Relaxed structures: Pm-3n V3Sn(111) on I4/mmm Pt2Si(101)

1 cell of V3Sn(111) on 3 of Pt2Si(101), with [1-10] along [1-3-1]; the film is strained by +2.4% and −2.1% in the plane and +0.1% along its normal. The learned potential PET-MAD placed the film on the substrate, for up to three pairs of terminations. DFT then relaxed up to 6 Å on each side of the interface, with the rest of the substrate held and the rest of the film rigid, and the same atoms of each slab alone.

The strained slab of Pm-3n V3Sn(111) alone (9 Sn and 27 V atoms), relaxed in r2SCAN+rVV10:
36
Lattice="5.9068 3.5694 0 -5.9068 3.5694 0 0 0 25.6" pbc="T T F"
V 2.715 1.813 6.833
V 3.815 4.212 6.818
V -0.64 5.608 6.816
Sn -3.895 2.723 7.067
V -0.085 0.87 8.031
V 1.582 3.588 7.967
V -1.384 3.807 7.993
Sn 3.944 2.719 9.01
V -2.41 1.83 9.292
V -3.929 4.451 9.318
V 0.576 5.351 9.351
Sn 0.055 2.73 10.109
V 2.457 3.698 10.939
V 5.54 3.708 10.858
V -1.904 4.459 10.91
Sn -3.865 2.729 11.525
V 1.547 1.801 12.242
V -1.389 1.797 12.269
V 0.082 4.496 12.256
Sn 4.016 2.729 12.969
V -5.372 3.681 13.623
V -2.32 3.692 13.586
V 2.067 4.473 13.599
Sn 0.103 2.726 14.4
V 2.592 1.825 15.133
V 4.086 4.454 15.122
V -0.447 5.36 15.092
Sn -3.827 2.711 15.564
V 1.557 3.751 16.525
V 0.217 0.933 16.555
V -1.436 3.565 16.552
Sn 4.056 2.725 17.338
V -2.429 1.864 17.702
V -3.836 4.384 17.677
V 0.715 5.388 17.717
Sn 0.129 2.754 18.722

The interface (24 Pt, 12 Si, 9 Sn and 27 V atoms), relaxed in r2SCAN+rVV10:
72
Lattice="5.9068 3.5694 0 -5.9068 3.5694 0 0 0 38.4" pbc="T T F"
Pt -1.972 1.586 7.239
Pt 1.966 1.586 7.239
Pt -0.003 5.156 7.239
Si -0.002 0.376 7.719
Si -1.97 3.946 7.719
Si 1.967 3.946 7.719
Pt -3.939 2.788 8.679
Pt -0.002 2.788 8.679
Pt 3.936 2.788 8.679
Pt -0.001 0.417 10.255
Pt -1.97 3.987 10.255
Pt 1.968 3.987 10.255
Si -3.939 2.768 11.087
Si -0.001 2.768 11.087
Si 3.937 2.768 11.087
Pt -1.969 1.553 11.892
Pt 1.969 1.553 11.892
Pt 0 5.122 11.892
Pt -3.938 2.639 13.535
Pt 0 2.639 13.535
Pt 3.938 2.639 13.535
Si 0.001 4.972 14.335
Si -1.968 1.405 14.376
Si 1.964 1.4 14.35
Pt -1.968 3.743 15.15
Pt -0.014 0.161 15.18
Pt 1.979 3.731 15.18
Pt 1.959 1.248 16.803
Pt -0.006 4.823 16.8
Pt -1.962 1.273 16.867
Si -0.042 0.026 17.617
Si -1.969 3.583 17.584
Si 1.995 3.612 17.609
Pt -3.941 2.45 18.535
Pt -2.049 5.891 18.545
Pt 0.078 2.343 18.555
Sn -0.016 4.737 19.742
V -0.522 0.378 20.237
V -2.008 2.829 20.262
V 2.564 3.848 20.267
Sn -3.899 4.769 20.861
V -0.004 2.91 21.622
V 1.587 5.714 21.579
V -1.483 5.779 21.641
Sn -1.944 1.197 22.417
V 2.006 2.963 23.018
V -5.365 3.844 23.032
V -2.409 3.84 22.998
Sn 0.059 4.776 23.695
V -0.409 2.161 24.424
V 4.009 2.979 24.447
V -3.414 2.161 24.473
Sn -3.863 4.781 25.142
V 1.54 3.849 25.841
V -1.396 3.845 25.868
V 0.075 6.545 25.855
Sn -1.898 1.208 26.568
V 0.515 2.16 27.199
V 3.593 2.182 27.161
V -3.85 2.93 27.162
Sn 0.097 4.765 27.997
V 5.415 3.821 28.728
V -1.808 2.916 28.769
V 2.586 3.895 28.765
Sn -3.829 4.746 29.08
V 0.247 2.922 30.137
V -1.458 5.588 30.137
V 1.525 5.831 30.149
Sn -1.873 1.182 31.041
V 1.988 2.814 31.205
V -5.161 3.797 31.221
V -2.417 3.952 31.21

The strained slab of Pm-3n V3Sn(111) alone (9 Sn and 27 V atoms), relaxed in r2SCAN+rVV10:
36
Lattice="5.9068 3.5694 0 -5.9068 3.5694 0 0 0 25.6" pbc="T T F"
Sn -0.013 4.854 6.998
V -0.618 0.485 7.852
V -2.024 2.898 7.889
V 2.596 3.919 7.903
Sn 1.969 1.268 8.292
V -0.074 3.019 9.079
V 1.58 5.728 9.054
V -1.448 5.884 9.097
Sn -1.957 1.273 10.023
V 0.542 0.337 10.516
V 1.973 3.023 10.48
V -2.431 3.932 10.463
Sn 0.04 4.847 11.204
V -3.451 2.246 12.006
V -0.396 2.243 11.951
V 3.988 3.026 11.979
Sn 2.029 1.282 12.646
V 1.526 3.92 13.344
V -1.41 3.916 13.372
V 0.061 6.615 13.359
Sn -1.913 1.278 14.071
V 0.501 2.23 14.702
V 3.579 2.253 14.664
V -3.864 3 14.666
Sn 0.083 4.836 15.501
V -0.507 0.323 16.231
V -1.822 2.987 16.273
V 2.572 3.965 16.269
Sn 2.063 1.247 16.584
V 0.232 2.992 17.641
V -1.472 5.659 17.641
V 1.51 5.901 17.652
Sn -1.888 1.253 18.544
V 1.974 2.884 18.709
V -5.175 3.868 18.725
V -2.431 4.022 18.714
